Relaxed point defects in ZnCa4O5 (R-3m)

Each is one defect in a periodic cell, named by the atoms that it adds and removes. Nearby atoms may have rearranged, and its site needn't be the most stable one. Unless it was free, the lattice is the bulk crystal's, which may come from another functional.

One interstitial Zn atom (Ca36O45Zn10, charge +1, atomic moments summing to 0.7 μB), loosely relaxed in r2SCAN:
91
Lattice="-4.9916 -8.6457 0 4.9916 -8.6457 0 -1.6639 0.9606 13.3942" pbc="T T T"
Zn -0.004 -5.65 0.008
Zn -1.633 -2.877 0.035
Zn 1.625 -2.883 0.036
Zn -0.003 -9.731 0.303
O -0.002 -13.543 1.222
O -1.651 -10.534 1.221
O 1.665 -10.51 1.215
O -0.023 -7.827 1.175
O -3.383 -7.651 1.203
O 3.377 -7.651 1.206
O -1.654 -4.806 1.152
O 1.648 -4.81 1.151
O 0.003 -1.921 1.157
Ca -1.671 -12.492 2.543
Ca 1.667 -12.485 2.539
Ca -1.658 -6.727 2.545
Ca 1.646 -6.732 2.538
Ca 0 -3.839 2.546
Ca 0 -15.378 2.593
Ca -3.335 -9.605 2.558
Ca 3.343 -9.604 2.563
Ca -0.002 -9.608 2.831
O -1.681 -14.413 3.921
O -3.325 -11.529 3.92
O -4.989 -8.651 3.941
O -3.316 -5.762 3.925
O -0.002 -5.774 3.91
O -1.666 -2.884 3.918
O -0.001 -11.564 3.966
O -1.688 -8.63 3.973
O 1.686 -8.628 3.97
Ca 0 -13.46 5.325
Ca -3.328 -7.682 5.342
Ca 3.33 -7.682 5.332
Ca -1.667 -4.808 5.316
Ca 1.663 -4.808 5.311
Ca 0 -1.92 5.319
Ca -1.682 -10.576 5.362
Ca 1.682 -10.578 5.353
Ca -0.004 -7.667 5.363
O -1.67 -12.492 6.702
O -3.331 -9.613 6.714
O 0.002 -9.608 6.709
O -4.995 -6.725 6.707
O -1.659 -6.72 6.716
O 1.66 -6.72 6.705
O -3.323 -3.84 6.702
O -0.001 -3.842 6.686
O -1.663 -0.965 6.706
Ca -1.668 -14.409 8.051
Ca -3.34 -11.532 8.084
Ca 0.001 -11.529 8.082
Ca -4.991 -8.653 8.081
Ca -1.667 -8.647 8.118
Ca 1.666 -8.646 8.088
Ca -3.323 -5.758 8.073
Ca -0.002 -5.748 8.083
Ca -1.654 -2.883 8.088
O 0.004 -13.452 9.464
O -1.667 -10.601 9.464
O 1.68 -10.572 9.482
O -3.354 -7.665 9.461
O 0.024 -7.665 9.457
O 3.331 -7.684 9.472
O -1.665 -4.773 9.479
O 1.66 -4.807 9.471
O -0.014 -1.928 9.491
Ca -1.664 -12.528 10.786
Ca -5.009 -6.713 10.806
Ca -1.664 -6.664 10.84
Ca 1.683 -6.719 10.803
Ca -3.353 -9.621 10.858
Ca 0.023 -9.625 10.851
Ca -3.329 -3.834 10.86
Ca -0.003 -3.841 10.864
Ca -1.662 -0.954 10.87
O -1.663 -8.598 11.853
O -1.665 -14.417 12.247
O -3.331 -11.597 12.237
O -0.006 -11.592 12.238
O 1.696 -8.616 12.25
O -3.366 -5.731 12.25
O -5.016 -8.602 12.258
O 0.043 -5.751 12.253
O -1.663 -2.867 12.252
Zn -1.676 -11.146 13.299
Zn -3.71 -7.415 13.337
Zn 0.401 -7.45 13.334
Zn -6.65 -7.682 13.391
Zn -4.985 -4.813 13.39
Zn 1.644 -4.838 13.386

O in place of one Ca atom (Ca35O46Zn9, charge +2), loosely relaxed in r2SCAN:
90
Lattice="-4.9916 -8.6457 0 4.9916 -8.6457 0 -1.6639 0.9606 13.3942" pbc="T T T"
Zn 1.639 -14.342 0.002
Zn 1.666 -8.75 0.001
Zn -0.029 -5.826 0.002
Zn 3.332 -5.801 0.003
O -3.339 -7.456 1.007
O -0.019 -13.354 1.113
O 1.672 -10.589 1.15
O -0.08 -7.711 1.106
O 3.401 -7.708 1.103
O 1.667 -4.824 1.149
O -1.65 -4.722 1.114
O -2.169 -10.38 1.309
O 0.542 -1.783 1.305
O -3.317 -10.021 2.05
Ca -0.048 -9.577 2.541
Ca 3.392 -9.579 2.538
Ca 1.667 -6.758 2.502
Ca 0.032 -15.412 2.559
Ca -1.685 -12.511 2.573
Ca 1.666 -12.479 2.553
Ca -1.701 -6.771 2.559
Ca 0.025 -3.878 2.576
O -1.671 -14.415 3.885
O -0.023 -11.514 3.869
O 1.672 -8.659 3.859
O -3.327 -5.753 3.901
O 0.011 -5.776 3.883
O -1.635 -2.871 3.866
O -3.324 -11.662 3.997
O -5.098 -8.587 3.981
O -1.551 -8.589 3.98
Ca 0 -13.448 5.308
Ca 1.67 -10.561 5.293
Ca -1.682 -10.533 5.27
Ca -3.324 -7.723 5.256
Ca 0.02 -7.68 5.326
Ca 3.314 -7.679 5.329
Ca -1.655 -4.805 5.306
Ca 1.663 -4.844 5.347
Ca 0.024 -1.892 5.267
O -0.002 -15.361 6.709
O -1.663 -12.488 6.703
O -3.331 -9.603 6.704
O 0.014 -9.606 6.706
O -1.655 -6.714 6.705
O 1.666 -6.719 6.734
O -3.32 -3.834 6.687
O -0.001 -3.847 6.708
O -1.665 -0.965 6.707
Ca -1.66 -14.405 8.099
Ca -3.332 -11.515 8.079
Ca 0.002 -11.518 8.067
Ca 1.676 -8.653 8.1
Ca -4.988 -8.642 8.09
Ca -1.671 -8.642 8.075
Ca -3.321 -5.767 8.068
Ca -0.004 -5.772 8.109
Ca -1.655 -2.871 8.082
O 0.001 -13.416 9.481
O -1.675 -10.552 9.507
O 1.681 -10.556 9.514
O -3.32 -7.678 9.511
O 0.001 -7.702 9.527
O 3.325 -7.676 9.52
O -1.656 -4.817 9.507
O 1.653 -4.812 9.51
O 0.002 -1.922 9.533
Ca -1.692 -12.482 10.83
Ca 0 -9.622 10.839
Ca -4.986 -6.668 10.822
Ca -3.302 -3.846 10.829
Ca -3.342 -9.579 10.907
Ca -1.656 -6.754 10.897
Ca 1.652 -6.744 10.896
Ca -0.004 -3.873 10.855
Ca -1.646 -0.937 10.909
O -1.699 -14.356 12.217
O 0 -11.587 12.217
O -3.298 -5.722 12.221
O -3.343 -11.489 12.304
O -4.993 -8.488 12.279
O -0.005 -5.786 12.287
O -1.66 -2.847 12.302
O -1.665 -8.765 12.352
O 1.674 -8.756 12.35
Zn -1.499 -10.672 13.306
Zn 1.503 -10.678 13.304
Zn -0.011 -2.221 13.309
Zn -1.571 -16.099 13.358
Zn -3.45 -7.46 13.376

O in place of one Ca atom (Ca35O46Zn9, charge -2), loosely relaxed in r2SCAN:
90
Lattice="-4.9916 -8.6457 0 4.9916 -8.6457 0 -1.6639 0.9606 13.3942" pbc="T T T"
Zn -3.323 -11.358 0.131
Zn -4.886 -8.682 0.127
Zn -1.754 -8.665 0.118
O -1.555 -10.586 0.974
O -3.333 -7.583 1.03
O -0.113 -1.943 0.964
O -0.022 -7.671 1.13
O 3.337 -7.671 1.127
O -0.03 -13.447 1.17
O 1.661 -10.519 1.161
O -1.64 -4.793 1.169
O 1.659 -4.74 1.151
Ca 0.014 -15.412 2.516
Ca 1.66 -12.469 2.47
Ca -1.704 -12.396 2.481
Ca -0.085 -9.566 2.507
Ca 3.41 -9.567 2.507
Ca -1.69 -6.764 2.516
Ca 1.66 -6.698 2.491
Ca 0.038 -3.745 2.487
O -3.375 -10.678 3.38
O -1.678 -14.405 3.913
O -0.023 -11.51 3.891
O 1.658 -8.636 3.901
O 0.004 -5.76 3.913
O -3.334 -5.74 3.895
O -1.653 -2.867 3.891
O -5.14 -8.517 4.007
O -1.527 -8.521 4.008
O -3.317 -11.92 4.161
Ca -1.711 -10.512 5.204
Ca -3.335 -7.721 5.206
Ca 0.033 -1.872 5.209
Ca -0.02 -13.448 5.274
Ca 1.66 -10.556 5.267
Ca 0.012 -7.678 5.322
Ca 3.305 -7.679 5.32
Ca -1.656 -4.801 5.274
Ca 1.658 -4.951 5.421
O -0.007 -15.356 6.717
O -1.664 -12.51 6.717
O 1.659 -12.483 6.678
O -3.335 -9.612 6.676
O -0.004 -9.621 6.696
O -1.671 -6.708 6.712
O -0.013 -3.861 6.718
O -1.67 -0.974 6.701
O 1.661 -6.759 6.788
Ca -1.656 -14.414 8.132
Ca -3.335 -11.529 8.075
Ca -0.014 -11.53 8.06
Ca 1.659 -8.663 8.118
Ca -4.993 -8.647 8.084
Ca -1.674 -8.642 8.072
Ca -3.332 -5.767 8.075
Ca -0.019 -5.768 8.134
Ca -1.66 -2.882 8.078
O 0 -13.445 9.481
O -1.673 -10.563 9.461
O 1.659 -10.577 9.473
O -3.334 -7.686 9.483
O -0.012 -7.684 9.481
O 3.333 -7.694 9.501
O -1.673 -4.801 9.483
O 1.657 -4.798 9.487
O -0.003 -1.912 9.485
Ca -1.666 -12.475 10.878
Ca -3.326 -9.604 10.909
Ca -0.009 -9.604 10.862
Ca -4.99 -6.716 10.912
Ca -1.673 -6.719 10.924
Ca 1.666 -6.721 10.927
Ca -3.338 -3.839 10.875
Ca -0.004 -3.829 10.922
Ca -1.675 -0.965 10.922
O -1.668 -14.362 12.207
O -3.307 -11.546 12.197
O -4.994 -8.629 12.241
O -1.623 -8.64 12.186
O 1.605 -8.642 12.182
O -3.323 -5.724 12.213
O -1.697 -2.915 12.197
O -0.006 -11.511 12.266
O 0.003 -5.747 12.254
Zn -0.006 -13.452 13.391
Zn -3.288 -13.398 13.391
Zn -1.648 -10.512 13.374
Zn 1.646 -10.528 13.374
Zn 0.004 -7.694 13.393
Zn -1.708 -4.743 13.391

O in place of one Ca atom (Ca35O46Zn9, charge -4), relaxed in r2SCAN:
90
Lattice="-4.9916 -8.6457 0 4.9916 -8.6457 0 -1.6639 0.9606 13.3942" pbc="T T T"
Zn 1.534 -14.493 0.017
Zn -3.059 -11.751 0.016
Zn 3.164 -11.555 0.009
Zn 0.047 -11.506 0.011
Zn 3.399 -5.936 0.056
O 0.08 -2.354 0.228
Zn -4.029 -9.344 0.883
O -1.512 -10.706 1.053
O -0.044 -7.67 1.138
O -3.241 -7.561 1.117
O 0.01 -13.518 1.192
O 1.681 -10.569 1.191
O 3.182 -7.618 1.234
O -1.65 -4.765 1.163
O 1.724 -4.818 1.151
Ca 0.106 -3.582 2.399
Ca 1.67 -12.495 2.526
Ca -0.119 -9.581 2.519
Ca -1.68 -6.728 2.544
Ca 1.594 -6.659 2.543
Ca 0.009 -15.516 2.553
Ca -1.669 -12.475 2.568
Ca 3.292 -9.499 2.559
O 0.394 -1.389 2.558
O -1.699 -14.397 3.944
O 0.02 -11.512 3.929
O -3.322 -5.719 3.93
O -1.726 -2.858 3.929
O -1.563 -8.554 4.033
O 1.6 -8.607 3.958
O -0.022 -5.734 3.951
O -3.185 -11.739 4.09
O -5.153 -8.282 4.268
Ca 0.141 -1.76 4.923
Ca -1.684 -10.533 5.249
Ca -0.024 -13.461 5.295
Ca 1.675 -10.532 5.312
Ca -3.328 -7.647 5.289
Ca -0.009 -7.648 5.349
Ca -1.642 -4.726 5.287
Ca 3.227 -7.614 5.418
Ca 1.636 -4.815 5.355
O -1.651 -12.491 6.738
O 1.648 -12.464 6.703
O -3.319 -9.571 6.69
O 0.002 -9.589 6.736
O -1.678 -6.678 6.722
O -0.023 -3.835 6.731
O -0.023 -15.307 6.796
O 3.272 -9.575 6.757
O 1.622 -6.711 6.815
Ca -3.356 -11.498 8.024
Ca -1.674 -14.401 8.145
Ca -0.014 -11.516 8.066
Ca -5.021 -8.649 8.095
Ca -1.676 -8.613 8.068
Ca -3.345 -5.744 8.091
Ca -0.017 -5.747 8.105
Ca -1.656 -2.835 8.104
Ca 1.669 -8.651 8.181
O -1.688 -10.541 9.426
O -1.682 -4.823 9.417
O -0.037 -13.434 9.474
O 1.626 -10.583 9.493
O -3.331 -7.661 9.466
O -0.022 -7.662 9.475
O 1.674 -4.798 9.455
O 0.015 -1.91 9.494
O 3.34 -7.7 9.552
Ca -0.041 -9.594 10.836
Ca -3.388 -3.869 10.834
Ca 0.034 -3.899 10.83
Ca -1.694 -12.433 10.851
Ca -3.322 -9.573 10.859
Ca -1.65 -6.688 10.884
Ca 1.715 -6.76 10.953
Ca -5.027 -6.721 10.956
Ca -1.641 -1.018 11.273
O -1.677 -3.272 11.982
O -3.337 -11.506 12.148
O -1.682 -14.233 12.171
O 1.452 -8.666 12.154
O -1.642 -8.609 12.194
O -3.332 -5.766 12.201
O 0.055 -5.81 12.222
O -0.047 -11.478 12.253
O -4.75 -8.545 12.26
Zn -3.178 -7.636 13.326
Zn -1.76 -4.742 13.342
Zn 0.123 -7.658 13.366

O in place of one Ca atom (Ca35O46Zn9, charge +1, atomic moments summing to 0.9 μB), loosely relaxed in r2SCAN:
90
Lattice="-4.9916 -8.6457 0 4.9916 -8.6457 0 -1.6639 0.9606 13.3942" pbc="T T T"
Zn 1.65 -14.335 0.004
Zn 1.666 -8.753 0.004
Zn -0.029 -5.829 0.005
Zn 3.342 -5.82 0.006
O -3.331 -7.441 1.022
O -0.025 -13.343 1.12
O -0.069 -7.705 1.117
O 3.398 -7.706 1.115
O -1.638 -4.701 1.12
O 1.669 -10.585 1.16
O 1.669 -4.829 1.153
O -2.173 -10.436 1.331
O 0.528 -1.815 1.326
O -3.322 -10.079 2.08
Ca -0.06 -9.575 2.544
Ca 3.396 -9.577 2.541
Ca 1.666 -6.758 2.501
Ca 0.038 -15.424 2.56
Ca -1.685 -12.522 2.574
Ca 1.666 -12.476 2.551
Ca -1.702 -6.78 2.558
Ca 0.026 -3.884 2.575
O -1.671 -14.413 3.891
O -0.024 -11.519 3.875
O 1.668 -8.661 3.86
O 0.011 -5.771 3.89
O -3.326 -5.747 3.903
O -1.634 -2.874 3.871
O -3.326 -11.664 4.001
O -5.1 -8.59 3.98
O -1.55 -8.589 3.981
Ca -3.327 -7.728 5.241
Ca -0.002 -13.452 5.31
Ca 1.669 -10.559 5.289
Ca -1.683 -10.526 5.262
Ca 0.016 -7.678 5.321
Ca 3.318 -7.678 5.323
Ca -1.657 -4.806 5.309
Ca 1.663 -4.843 5.349
Ca 0.02 -1.882 5.263
O -0.001 -15.361 6.711
O -1.664 -12.482 6.702
O 1.669 -12.476 6.685
O -3.33 -9.603 6.701
O 0.012 -9.606 6.703
O -1.66 -6.717 6.702
O 1.665 -6.721 6.734
O -0.002 -3.843 6.706
O -1.668 -0.964 6.706
Ca -1.66 -14.402 8.093
Ca -3.335 -11.512 8.077
Ca 0 -11.515 8.066
Ca 1.673 -8.65 8.095
Ca -4.988 -8.642 8.086
Ca -1.673 -8.64 8.077
Ca -3.32 -5.764 8.064
Ca -0.009 -5.769 8.099
Ca -1.656 -2.87 8.079
O 0.002 -13.413 9.478
O -1.677 -10.553 9.502
O 1.679 -10.555 9.509
O -3.322 -7.674 9.506
O 0.001 -7.699 9.519
O 3.325 -7.674 9.511
O -1.657 -4.813 9.501
O 1.652 -4.811 9.5
O 0 -1.919 9.526
Ca -1.697 -12.483 10.832
Ca -0.002 -9.618 10.836
Ca -4.987 -6.665 10.829
Ca -3.3 -3.842 10.83
Ca -3.348 -9.573 10.913
Ca -1.654 -6.752 10.896
Ca 1.653 -6.746 10.899
Ca -0.001 -3.873 10.853
Ca -1.641 -0.927 10.916
O -1.707 -14.356 12.205
O 0 -11.576 12.209
O -3.284 -5.715 12.207
O -3.348 -11.491 12.293
O -1.661 -8.765 12.349
O 1.666 -8.757 12.346
O -4.989 -8.489 12.269
O -0.003 -5.782 12.275
O -1.654 -2.845 12.29
Zn -1.498 -10.672 13.308
Zn 1.504 -10.675 13.306
Zn -0.009 -2.223 13.308
Zn -1.532 -16.085 13.37
Zn -3.465 -7.444 13.38

O in place of one Ca atom (Ca35O46Zn9, charge -1, atomic moments summing to 0.9 μB), loosely relaxed in r2SCAN:
90
Lattice="-4.9916 -8.6457 0 4.9916 -8.6457 0 -1.6639 0.9606 13.3942" pbc="T T T"
Zn 1.665 -8.654 0.003
Zn -3.333 -5.777 0.004
Zn -3.314 -11.402 0.097
Zn -4.881 -8.673 0.115
Zn -1.754 -8.664 0.103
O -1.56 -10.606 0.986
O -3.331 -7.597 1.038
O -0.103 -1.964 0.985
O -0.029 -7.683 1.134
O 3.344 -7.687 1.134
O -0.019 -13.46 1.164
O 1.665 -10.537 1.152
O -1.651 -4.804 1.165
O 1.659 -4.741 1.157
Ca 0.023 -15.418 2.517
Ca 1.657 -12.478 2.479
Ca -1.655 -12.433 2.463
Ca -0.073 -9.584 2.51
Ca 3.394 -9.584 2.516
Ca -1.698 -6.776 2.515
Ca 1.658 -6.707 2.486
Ca -0.016 -3.794 2.469
O -3.394 -10.606 3.306
O -1.688 -14.391 3.905
O -0.021 -11.516 3.894
O 1.659 -8.633 3.9
O -3.331 -5.751 3.897
O 0.01 -5.747 3.906
O -1.656 -2.874 3.894
O -5.137 -8.535 4.019
O -1.533 -8.547 4.016
O -3.323 -11.815 4.089
Ca -1.657 -10.51 5.249
Ca -3.334 -7.71 5.231
Ca -0.018 -1.867 5.248
Ca -0.016 -13.45 5.279
Ca 1.661 -10.554 5.275
Ca 0.016 -7.663 5.332
Ca 3.298 -7.661 5.334
Ca -1.66 -4.803 5.286
Ca 1.657 -4.915 5.402
O -0.003 -15.354 6.716
O -1.675 -12.487 6.698
O 1.658 -12.48 6.677
O -3.334 -9.616 6.663
O -0.004 -9.615 6.698
O -1.672 -6.709 6.712
O -0.002 -3.84 6.7
O -1.67 -0.968 6.701
O 1.658 -6.732 6.772
Ca -1.652 -14.406 8.122
Ca -3.338 -11.52 8.083
Ca -0.005 -11.53 8.068
Ca 1.661 -8.657 8.109
Ca -4.993 -8.64 8.087
Ca -1.674 -8.636 8.08
Ca -3.329 -5.758 8.078
Ca -0.025 -5.755 8.128
Ca -1.666 -2.884 8.081
O -0.003 -13.443 9.485
O -1.67 -10.561 9.465
O 1.661 -10.569 9.477
O -3.334 -7.683 9.483
O -0.005 -7.678 9.484
O 3.328 -7.687 9.498
O -1.669 -4.794 9.494
O 1.659 -4.796 9.49
O -0.006 -1.911 9.487
Ca -1.664 -12.475 10.877
Ca -3.326 -9.602 10.901
Ca -0.009 -9.601 10.858
Ca -4.989 -6.72 10.907
Ca -1.673 -6.72 10.918
Ca 1.666 -6.72 10.926
Ca -3.34 -3.839 10.872
Ca -0.003 -3.827 10.919
Ca -1.671 -0.962 10.91
O -1.665 -14.367 12.215
O -3.304 -11.544 12.214
O 1.619 -8.651 12.209
O -1.628 -8.643 12.204
O -3.323 -5.726 12.218
O -1.703 -2.904 12.217
O -0.004 -11.5 12.278
O -4.996 -8.639 12.253
O 0 -5.747 12.264
Zn -3.284 -13.427 13.389
Zn -1.647 -10.524 13.36
Zn 1.638 -10.54 13.361
Zn -1.714 -4.77 13.39

O in place of one Ca atom (Ca35O46Zn9, charge -3, atomic moments summing to 0.9 μB), loosely relaxed in r2SCAN:
90
Lattice="-4.9916 -8.6457 0 4.9916 -8.6457 0 -1.6639 0.9606 13.3942" pbc="T T T"
Zn 1.511 -14.413 0.008
Zn 0.025 -11.497 0.02
Zn 3.157 -11.524 0.007
Zn -3.038 -11.766 0.064
Zn 3.394 -5.95 0.052
O 0.098 -2.355 0.413
Zn -4.005 -9.211 0.62
O -1.532 -10.728 1.063
O -3.207 -7.48 1.059
O -0.015 -13.531 1.2
O 1.659 -10.58 1.193
O -0.028 -7.682 1.156
O 3.175 -7.628 1.234
O 1.689 -4.822 1.173
O -1.629 -4.735 1.175
O 0.427 -1.185 2.342
Ca 0.023 -15.563 2.519
Ca 1.656 -12.511 2.52
Ca -0.146 -9.594 2.517
Ca -1.668 -6.719 2.541
Ca 1.591 -6.669 2.548
Ca 0.101 -3.563 2.46
Ca -1.67 -12.497 2.576
Ca 3.243 -9.515 2.562
O 0.005 -11.525 3.932
O -3.339 -5.754 3.925
O -1.705 -2.855 3.917
O -1.684 -14.422 3.951
O -1.573 -8.558 4.025
O 1.6 -8.622 3.955
O -0.021 -5.729 3.952
O -3.263 -11.695 4.074
O -5.154 -8.475 4.194
Ca -1.705 -10.534 5.244
Ca 0.047 -1.865 5.171
Ca -0.023 -13.466 5.299
Ca 1.652 -10.543 5.314
Ca -3.335 -7.692 5.267
Ca -0.01 -7.657 5.342
Ca -1.657 -4.763 5.289
Ca 1.641 -4.821 5.349
Ca 3.253 -7.643 5.388
O -1.66 -12.494 6.732
O 1.65 -12.473 6.699
O -3.337 -9.591 6.707
O 0.001 -9.595 6.732
O 3.302 -9.604 6.747
O -1.682 -6.692 6.717
O -0.026 -3.82 6.728
O -0.02 -15.342 6.761
O 1.641 -6.725 6.794
Ca -1.669 -14.406 8.135
Ca -3.343 -11.508 8.061
Ca -0.014 -11.517 8.067
Ca -5.009 -8.648 8.127
Ca -1.677 -8.625 8.071
Ca -3.342 -5.753 8.084
Ca -0.01 -5.756 8.1
Ca -1.669 -2.85 8.122
Ca 1.674 -8.659 8.168
O -1.683 -10.543 9.445
O -1.673 -4.818 9.43
O -0.026 -13.43 9.473
O 1.636 -10.576 9.506
O -3.323 -7.657 9.473
O -0.006 -7.674 9.472
O 1.668 -4.806 9.457
O 0.007 -1.912 9.508
O 3.346 -7.704 9.552
Ca -0.036 -9.599 10.85
Ca -3.369 -3.863 10.846
Ca -1.701 -12.44 10.852
Ca -3.322 -9.567 10.869
Ca -5.007 -6.687 10.941
Ca -1.622 -6.688 10.87
Ca 0.029 -3.893 10.855
Ca 1.722 -6.772 10.958
Ca -1.641 -1.003 11.197
O -1.675 -3.163 12.024
O -1.68 -14.243 12.169
O -3.339 -11.499 12.158
O 1.481 -8.702 12.19
O -1.642 -8.598 12.205
O -4.789 -8.528 12.24
O -3.266 -5.757 12.183
O 0.072 -5.801 12.225
O -0.055 -11.505 12.272
Zn -3.119 -7.555 13.313
Zn 0.107 -7.638 13.379
Zn -1.76 -4.673 13.379

O in place of one Zn atom (Ca36O46Zn8, charge -2), loosely relaxed in r2SCAN:
90
Lattice="-4.9916 -8.6457 0 4.9916 -8.6457 0 -1.6639 0.9606 13.3942" pbc="T T T"
O 0.008 -0.686 0.96
O -0.005 -7.647 1.136
O -1.637 -4.737 1.142
O 1.638 -4.739 1.133
O -0.002 -2.163 1.118
O 0.004 -13.445 1.164
O -1.643 -10.583 1.166
O 1.64 -10.582 1.166
O -3.086 -7.499 1.167
O 3.081 -7.501 1.161
Ca -0.003 -15.513 2.295
Ca -3.324 -9.549 2.418
Ca 3.329 -9.545 2.41
Ca -1.657 -12.506 2.492
Ca 1.658 -12.501 2.497
Ca -0.001 -9.573 2.472
Ca -1.613 -6.665 2.536
Ca 1.611 -6.664 2.532
Ca 0.004 -3.856 2.566
O -1.672 -14.4 3.912
O -3.321 -11.51 3.911
O -0.001 -11.51 3.905
O -4.992 -8.635 3.927
O -1.648 -8.622 3.914
O 1.65 -8.621 3.908
O -3.323 -5.753 3.911
O -1.667 -2.862 3.908
O 0.002 -5.719 3.979
Ca 0 -13.459 5.26
Ca -1.666 -10.551 5.275
Ca 1.67 -10.548 5.277
Ca -3.338 -7.667 5.271
Ca 0.007 -7.675 5.315
Ca 3.334 -7.67 5.277
Ca -1.68 -4.779 5.32
Ca 1.682 -4.783 5.321
Ca -0.002 -1.899 5.283
O -0.004 -15.363 6.696
O -1.653 -12.484 6.687
O 1.66 -12.477 6.684
O -3.33 -9.59 6.683
O 0.007 -9.593 6.685
O 3.325 -9.589 6.694
O -1.664 -6.71 6.689
O 1.67 -6.717 6.707
O -0.006 -3.832 6.694
Ca -1.66 -14.413 8.117
Ca -3.336 -11.525 8.063
Ca 0.013 -11.528 8.064
Ca -5.003 -8.636 8.113
Ca -1.664 -8.626 8.065
Ca 1.677 -8.638 8.12
Ca -3.336 -5.763 8.102
Ca 0.007 -5.761 8.113
Ca -1.666 -2.858 8.107
O -1.664 -10.569 9.395
O 0.002 -13.448 9.466
O 1.664 -10.563 9.468
O -3.325 -7.676 9.462
O -0.001 -7.675 9.466
O 3.328 -7.684 9.525
O -1.664 -4.798 9.462
O 1.664 -4.798 9.465
O 0.005 -1.918 9.463
Ca -1.662 -12.459 10.849
Ca -3.281 -9.616 10.826
Ca -0.045 -9.62 10.824
Ca -1.666 -6.729 10.898
Ca -3.332 -3.837 10.868
Ca 0.005 -3.836 10.871
Ca -5.036 -6.758 11.005
Ca 1.71 -6.758 11.011
Ca -1.658 -0.905 11.06
O -1.662 -14.233 12.188
O -3.308 -11.52 12.226
O -0.013 -11.523 12.232
O -4.787 -8.75 12.179
O 1.465 -8.755 12.18
O -1.658 -8.66 12.229
O -3.318 -5.738 12.189
O -0.011 -5.736 12.19
O -1.663 -2.914 12.191
Zn -4.844 -10.579 13.333
Zn 1.527 -10.572 13.336
Zn -0.035 -13.495 13.382
Zn -1.664 -10.54 13.379
Zn -3.397 -7.643 13.382
Zn 0.04 -7.643 13.38
Zn 1.684 -4.857 13.379
Zn -1.682 -4.743 13.385

O in place of one Zn atom (Ca36O46Zn8, charge -4), loosely relaxed in r2SCAN:
90
Lattice="-4.9916 -8.6457 0 4.9916 -8.6457 0 -1.6639 0.9606 13.3942" pbc="T T T"
Zn -0.002 -11.532 0.059
O -2.868 -7.421 1.048
O 2.859 -7.419 1.04
O 0.001 -2.459 1.04
O 0.001 -13.38 1.142
O -1.604 -10.607 1.141
O 1.606 -10.603 1.143
O -0.002 -7.673 1.156
O -1.651 -4.813 1.155
O 1.652 -4.812 1.155
O -4.998 -8.648 1.386
Ca -0.003 -15.466 2.258
Ca -3.41 -9.555 2.259
Ca 3.405 -9.558 2.277
Ca -1.679 -12.498 2.479
Ca 1.68 -12.498 2.479
Ca -0.002 -9.588 2.478
Ca -1.607 -6.69 2.571
Ca 1.604 -6.691 2.571
Ca 0 -3.907 2.57
O -1.687 -14.39 3.935
O -3.323 -11.557 3.937
O 0.001 -11.527 3.918
O -1.636 -8.634 3.939
O 1.636 -8.634 3.936
O -3.306 -5.742 3.938
O -1.67 -2.911 3.936
O 0 -5.762 4.042
O -4.997 -8.644 4.118
Ca -0.003 -13.471 5.248
Ca -1.682 -10.556 5.243
Ca 1.683 -10.551 5.252
Ca -3.345 -7.688 5.259
Ca 0.006 -7.697 5.33
Ca 3.338 -7.686 5.27
Ca -1.677 -4.793 5.333
Ca 1.679 -4.798 5.327
Ca -0.002 -1.904 5.261
O -0.007 -15.348 6.716
O -1.654 -12.486 6.69
O 1.652 -12.479 6.686
O -3.314 -9.611 6.704
O 0.003 -9.613 6.69
O 3.31 -9.605 6.716
O -1.666 -6.724 6.711
O 1.673 -6.725 6.727
O 0.002 -3.838 6.712
Ca -1.658 -14.417 8.129
Ca -3.328 -11.522 8.07
Ca 0.004 -11.527 8.062
Ca -5 -8.637 8.107
Ca -1.665 -8.641 8.072
Ca 1.675 -8.641 8.129
Ca -3.344 -5.767 8.096
Ca 0.014 -5.769 8.105
Ca -1.666 -2.86 8.095
O -0.004 -13.439 9.446
O -1.662 -10.564 9.414
O 1.658 -10.562 9.446
O -3.33 -7.688 9.443
O 0 -7.688 9.448
O -1.666 -4.797 9.402
O 1.673 -4.792 9.447
O 0.007 -1.909 9.441
O 3.331 -7.682 9.522
Ca -1.662 -6.721 10.845
Ca -3.33 -3.837 10.844
Ca 0.003 -3.833 10.842
Ca -1.661 -12.45 10.873
Ca -3.297 -9.618 10.872
Ca -0.028 -9.621 10.87
Ca -5.031 -6.746 11.049
Ca 1.71 -6.744 11.056
Ca -1.66 -0.907 11.057
O -3.258 -5.719 12.1
O -0.065 -5.713 12.096
O -1.663 -2.957 12.098
O -1.657 -14.213 12.163
O -3.346 -11.534 12.214
O 0.023 -11.534 12.216
O -4.818 -8.734 12.163
O 1.496 -8.737 12.16
O -1.66 -8.611 12.213
Zn -0.002 -7.651 13.378
Zn -3.317 -7.632 13.376
Zn -4.952 -4.823 13.376
Zn -1.665 -4.802 13.39
Zn 1.605 -4.817 13.377
Zn -0.034 -1.95 13.379
Zn -3.297 -1.941 13.381
